Relaxed crystal structures

CdAl2S4 (I-42m), relaxed in r2SCAN:
{"group": "I-42m", "cell": {"a": 5.206, "c": 11.619}, "sites": [["Cd", "2a", 0, 0, 0], ["Al", "4d", 0, 0.5, 0.25], ["S", "8i", 0.2686, 0.2686, 0.1357]]}

BeB2S4 (Pna21), relaxed in r2SCAN:
{"group": "Pna2_1", "cell": {"a": 11.099, "b": 6.625, "c": 5.379}, "sites": [["Be", "4a", 0.0797, 0.7552, 0], ["B", "4a", 0.0882, 0.2733, -0.0017], ["B", "4a", 0.3384, 0.0145, -0.0002], ["S", "4a", 0.0962, 0.2707, 0.3609], ["S", "4a", 0.0768, 0.7542, 0.3918], ["S", "4a", 0.3308, 1.0017, 0.362], ["S", "4a", 0.3296, 0.5285, 0.3811]]}
